Relaxed point defects in Mg2SSe (P-6m2)

Each is one defect in a periodic cell, named by the atoms that it adds and removes. Nearby atoms may have rearranged, and its site needn't be the most stable one. Unless it was free, the lattice is the bulk crystal's, which may come from another functional.

Mg in place of one Se atom (Mg25S12Se11, charge -1, atomic moments summing to 0.3 μB), loosely relaxed in r2SCAN+rVV10:
48
Lattice="7.4685 0 -6.2735 -3.7343 6.4679 -6.2735 3.7343 6.4679 6.2735" pbc="T T T"
Mg 4.252 6.742 -10.954
Se 2.011 7.525 -9.455
Se 3.797 4.424 -9.365
Mg 0.099 6.46 -7.866
Mg 4.243 6.758 -7.871
Mg 5.534 3.204 -7.814
Mg 5.367 9.766 -7.642
S 1.849 5.341 -6.267
S 5.585 5.316 -6.132
S 3.668 8.63 -6.138
S 7.485 8.65 -6.118
Mg -0.051 6.208 -4.906
Mg 1.834 3.168 -4.769
Mg 3.649 6.441 -4.773
Mg 1.791 9.673 -4.776
Mg 5.553 3.172 -4.733
Mg 7.391 6.523 -4.678
Mg 5.654 9.771 -4.682
Se -0.011 4.193 -3.154
Se 3.666 4.293 -3.155
Se -0.105 10.647 -3.162
Se 7.371 4.343 -3.119
Se 1.706 7.503 -3.114
Se 9.298 7.478 -3.118
Se 5.525 7.589 -3.088
Mg -1.117 7.966 -3.142
Se 3.702 10.747 -3.136
Mg 1.886 3.119 -1.595
Mg 5.568 3.185 -1.554
Mg 3.697 6.441 -1.521
Mg 7.406 6.452 -1.504
Mg 1.814 9.63 -1.498
Mg 5.602 9.753 -1.519
Mg -0.072 6.205 -1.388
S 3.776 2.137 -0.155
S -0.064 2.16 -0.143
S 1.854 11.775 -0.137
S 1.849 5.366 0
S 5.56 5.37 -0.001
S 9.297 5.381 -0.008
S 3.708 8.579 0
S 7.444 8.595 0.001
Mg 1.61 3.286 1.388
Mg 3.705 6.431 1.52
Mg 7.526 6.421 1.519
Mg 1.82 9.677 1.554
Se 5.614 7.439 3.087
Mg 3.682 6.389 4.77

Mg in place of one Se atom (Mg25S12Se11, charge -3, atomic moments summing to 0.4 μB), relaxed in r2SCAN+rVV10:
48
Lattice="7.4685 0 -6.2735 -3.7343 6.4679 -6.2735 3.7343 6.4679 6.2735" pbc="T T T"
Mg 4.34 6.814 -10.857
Se 1.916 7.493 -9.481
Se 3.723 4.36 -9.341
Mg 4.352 6.8 -7.965
Mg 5.501 3.196 -7.814
Mg 0.086 6.467 -7.819
Mg 5.314 9.769 -7.778
S 7.375 2.162 -6.407
S 1.809 5.313 -6.235
S 5.572 5.29 -6.143
S 3.654 8.656 -6.149
S 7.523 8.666 -6.107
Mg 1.846 3.158 -4.753
Mg -0.075 6.161 -4.771
Mg 3.657 6.444 -4.813
Mg 1.774 9.656 -4.763
Mg 5.528 3.148 -4.735
Mg 7.41 6.544 -4.738
Mg 5.654 9.756 -4.73
Se 3.669 4.315 -3.163
Se 0.009 4.084 -3.128
Se 7.285 4.413 -3.143
Se 1.876 7.495 -3.105
Se 9.318 7.467 -3.111
Se 5.542 7.565 -3.125
Mg -1.16 7.942 -3.142
Se 3.719 10.756 -3.136
Mg 5.56 3.154 -1.581
Mg 1.915 3.125 -1.535
Mg -0.066 6.179 -1.511
Mg 3.729 6.454 -1.533
Mg 7.403 6.469 -1.52
Mg 1.792 9.624 -1.511
Mg 5.596 9.735 -1.537
S 3.81 2.16 -0.166
S 1.867 11.75 -0.126
S 1.836 5.359 0
S 5.571 5.383 -0.012
S 9.252 5.36 -0.039
S 3.724 8.582 0.012
S 7.423 8.585 0
Mg 1.586 3.303 1.51
Mg 7.506 6.426 1.538
Mg 3.731 6.451 1.531
Mg 1.789 9.686 1.58
Se 3.706 4.325 3.104
Se 5.599 7.465 3.125
Mg 3.688 6.392 4.811

One Se vacancy (Mg48S24Se23, charge +2), relaxed in r2SCAN+rVV10:
95
Lattice="0 0 12.547 11.2028 6.4679 0 0 12.9359 0" pbc="T T T"
S 5.583 5.39 0.009
S 3.741 8.644 0.009
S 7.481 8.612 0.009
S 9.357 11.853 0.009
S 7.452 15.08 0.008
S 11.199 15.116 0.008
S 0.047 2.132 0.066
S 3.69 2.131 0.067
S 1.866 11.914 0.066
Mg 1.869 3.439 1.395
Mg 11.027 6.37 1.395
Mg 3.911 12.837 1.396
Mg 5.602 3.238 1.513
Mg 0.002 6.491 1.512
Mg 3.733 6.489 1.511
Mg 7.455 6.46 1.512
Mg 1.869 9.705 1.513
Mg 5.62 9.698 1.512
Mg 9.336 9.703 1.513
Mg 7.488 12.928 1.512
Mg 9.318 16.162 1.512
Se 0.047 4.245 3.134
Se 3.691 4.248 3.138
Se 7.462 4.31 3.136
Se 9.419 7.544 3.137
Se 1.87 7.562 3.137
Se 5.602 7.551 3.134
Se 7.483 10.777 3.137
Se 0.037 10.855 3.134
Se 3.699 10.857 3.137
Se 5.522 14.01 3.135
Se 9.338 14.015 3.139
Mg 5.604 3.236 4.759
Mg 0.004 6.489 4.761
Mg 3.735 6.492 4.761
Mg 7.451 6.46 4.76
Mg 1.866 9.705 4.76
Mg 5.621 9.695 4.761
Mg 9.338 9.705 4.76
Mg 7.485 12.927 4.762
Mg 9.32 16.165 4.761
Mg 1.867 3.44 4.877
Mg 11.029 6.368 4.877
Mg 3.911 12.838 4.877
S 0.047 2.131 6.206
S 3.688 2.134 6.206
S 1.869 11.914 6.206
S 1.87 5.44 6.32
S 5.581 5.385 6.264
S 9.295 5.372 6.319
S 3.739 8.649 6.264
S 7.486 8.612 6.264
S 5.641 11.835 6.319
S 9.355 11.857 6.264
S 7.457 15.08 6.264
S 11.197 15.112 6.264
Mg 0.009 0.007 7.834
Mg 1.866 3.227 7.835
Mg 5.607 3.238 7.799
Mg 3.746 6.486 7.812
Mg 7.451 6.471 7.811
Mg 1.866 9.7 7.799
Mg 5.61 9.688 7.812
Mg 9.333 9.708 7.799
Mg 3.727 12.944 7.834
Mg 7.484 12.94 7.811
Mg 11.196 12.95 7.811
Mg 9.33 16.16 7.811
Se 1.87 1.081 9.409
Se 0.001 4.303 9.412
Se 3.737 4.302 9.408
Se 7.465 4.312 9.409
Se 5.603 7.549 9.413
Se 1.869 7.555 9.41
Se 9.347 7.555 9.407
Se 0.012 10.788 9.411
Se 3.724 10.788 9.407
Se 7.475 10.78 9.41
Se 5.592 14.024 9.412
Se 9.338 14.017 9.407
Mg 0.009 0.009 10.984
Mg 1.868 3.227 10.985
Mg 5.606 3.241 11.021
Mg 3.743 6.483 11.008
Mg 7.455 6.471 11.008
Mg 1.869 9.7 11.02
Mg 5.608 9.692 11.008
Mg 9.331 9.705 11.02
Mg 3.726 12.942 10.985
Mg 7.488 12.94 11.007
Mg 11.193 12.953 11.008
Mg 9.328 16.156 11.008
S 1.865 5.439 12.5
S 9.297 5.367 12.499
S 5.644 11.839 12.5

One S vacancy (Mg48S23Se24, charge +2), relaxed in r2SCAN+rVV10:
95
Lattice="0 0 12.547 11.2028 6.4679 0 0 12.9359 0" pbc="T T T"
S 3.694 2.182 0
S 1.871 5.34 0
S 5.613 5.396 0
S -0.001 8.607 0
S 3.734 8.623 -0.001
S 7.508 8.651 0
S 9.331 11.807 0
S 1.822 11.878 0
S 5.588 11.864 0
S 7.469 15.09 0
S 9.38 18.343 -0.001
Mg 0 6.467 1.531
Mg 3.769 6.489 1.538
Mg 7.468 6.465 1.531
Mg 1.87 9.659 1.538
Mg 5.563 9.719 1.538
Mg 3.735 12.934 1.531
Mg 7.434 12.957 1.538
Mg 9.333 16.126 1.538
Mg 5.638 16.187 1.538
Mg 2.099 3.367 1.639
Mg 9.104 9.834 1.638
Mg 0 12.667 1.638
Se 1.826 1.101 3.043
Se 0.001 4.263 3.043
Se 9.378 7.568 3.041
Se 1.876 7.516 3.133
Se 5.622 7.565 3.134
Se 3.706 10.786 3.135
Se 5.582 14.034 3.133
Se 9.328 13.984 3.134
Se 7.497 17.253 3.133
Se 3.808 4.352 3.205
Se 0 10.694 3.204
Se 7.396 10.821 3.204
Mg 0 6.453 4.749
Mg 7.479 6.472 4.748
Mg 3.723 12.941 4.749
Mg 1.868 3.232 4.764
Mg 3.751 6.49 4.765
Mg 1.879 9.673 4.765
Mg 5.572 9.703 4.765
Mg 9.336 9.701 4.764
Mg 0 12.934 4.764
Mg 7.451 12.959 4.765
Mg 9.323 16.141 4.765
Mg 5.631 16.171 4.765
S 3.722 2.149 6.273
S 0 2.155 6.273
S 1.856 5.38 6.274
S 5.619 5.398 6.273
S 9.337 5.402 6.273
S 0 8.602 6.273
S 3.734 8.622 6.273
S 7.481 8.616 6.273
S 9.347 11.848 6.273
S 1.866 11.87 6.273
S 5.583 11.867 6.273
S 7.468 15.09 6.273
Mg 1.867 3.233 7.783
Mg 0 6.453 7.798
Mg 3.751 6.49 7.782
Mg 7.479 6.472 7.798
Mg 1.879 9.673 7.782
Mg 5.571 9.703 7.782
Mg 9.335 9.7 7.783
Mg 0.001 12.934 7.783
Mg 3.723 12.941 7.798
Mg 7.451 12.958 7.782
Mg 9.323 16.141 7.782
Mg 5.631 16.171 7.782
Se 3.808 4.353 9.342
Se 0.001 10.694 9.343
Se 7.395 10.821 9.343
Se 1.877 7.516 9.414
Se 5.622 7.565 9.413
Se 3.706 10.785 9.413
Se 5.582 14.034 9.414
Se 9.329 13.984 9.412
Se 7.497 17.253 9.413
Se 1.826 1.1 9.504
Se 0.001 4.263 9.505
Se 9.377 7.568 9.505
Mg 2.099 3.366 10.908
Mg 9.104 9.834 10.908
Mg -0.001 12.666 10.908
Mg 0 6.467 11.016
Mg 3.769 6.489 11.009
Mg 7.467 6.466 11.016
Mg 1.87 9.659 11.009
Mg 5.563 9.719 11.008
Mg 3.735 12.934 11.016
Mg 7.434 12.958 11.008
Mg 9.333 16.126 11.008
Mg 5.638 16.186 11.009

One Mg vacancy (Mg47S24Se24, charge -2), relaxed in r2SCAN+rVV10:
95
Lattice="0 0 12.547 11.2028 6.4679 0 0 12.9359 0" pbc="T T T"
S 1.869 5.405 0.002
S 5.586 5.385 0.002
S 3.746 8.613 0.002
S 5.615 11.853 0.002
S 9.331 11.875 0.002
S 7.456 15.082 0.002
Mg 1.818 3.157 1.531
Mg 5.598 3.233 1.523
Mg 3.733 6.468 1.523
Mg 7.557 6.465 1.531
Mg 9.382 9.624 1.531
Mg 5.602 9.701 1.523
Mg 1.824 9.781 1.531
Mg 3.642 12.933 1.531
Mg 7.467 12.936 1.524
Mg 11.201 12.938 1.523
Mg 9.378 16.251 1.531
Se 3.73 4.312 3.129
Se 1.868 7.549 3.128
Se 5.603 7.543 3.128
Se 7.471 10.78 3.129
Se 5.598 14.012 3.129
Se 9.334 14.018 3.129
Se 1.891 1.093 3.18
Se 7.463 4.309 3.151
Se 9.31 7.561 3.181
Se 0.001 10.751 3.18
Se 3.739 10.777 3.151
Se 11.202 10.786 3.151
Mg 11.201 6.468 4.589
Mg 1.878 3.198 4.743
Mg 5.602 3.235 4.742
Mg 3.733 6.468 4.738
Mg 7.492 6.497 4.743
Mg 1.829 9.708 4.743
Mg 5.598 9.704 4.742
Mg 9.321 9.666 4.743
Mg 7.467 12.936 4.737
Mg 11.201 12.934 4.742
Mg 3.708 12.965 4.743
Mg 9.373 16.177 4.742
S 3.755 2.169 6.305
S 1.872 5.385 6.269
S 5.601 5.399 6.269
S 9.335 5.391 6.283
S 3.726 8.621 6.269
S 7.444 8.638 6.305
S 11.201 8.624 6.284
S 1.865 11.858 6.284
S 5.599 11.867 6.268
S 9.327 11.854 6.268
S 7.475 15.089 6.268
S 11.202 15.066 6.305
Mg 1.858 3.212 7.806
Mg 5.597 3.233 7.794
Mg -0.001 6.472 7.794
Mg 3.733 6.468 7.794
Mg 7.491 6.474 7.805
Mg 11.201 6.468 7.817
Mg 1.85 9.72 7.806
Mg 5.603 9.7 7.794
Mg 9.341 9.679 7.805
Mg 3.71 12.941 7.806
Mg 7.467 12.936 7.794
Mg 9.351 16.188 7.805
Se 1.852 1.07 9.433
Se -0.001 4.344 9.375
Se 3.724 4.313 9.415
Se 7.442 4.297 9.374
Se 5.605 7.537 9.416
Se 9.349 7.538 9.431
Se 1.872 7.554 9.415
Se 0 10.797 9.432
Se 3.761 10.764 9.375
Se 7.477 10.781 9.415
Se 5.597 14.007 9.415
Se 9.331 14.022 9.416
Mg 1.83 3.243 11.026
Mg 5.591 3.229 11.031
Mg 7.478 6.433 11.026
Mg -0.001 6.48 11.031
Mg 3.733 6.468 11.034
Mg 1.892 9.729 11.026
Mg 5.611 9.696 11.031
Mg 9.368 9.711 11.026
Mg 3.724 12.903 11.026
Mg 7.467 12.936 11.033
Mg 9.311 16.195 11.026
Mg -0.001 0.001 11.39
S 3.727 2.153 12.545
S 9.243 5.337 12.495
S -0.001 8.631 12.545
S 7.473 8.621 12.545
S 11.201 8.731 12.495
S 1.958 11.805 12.495
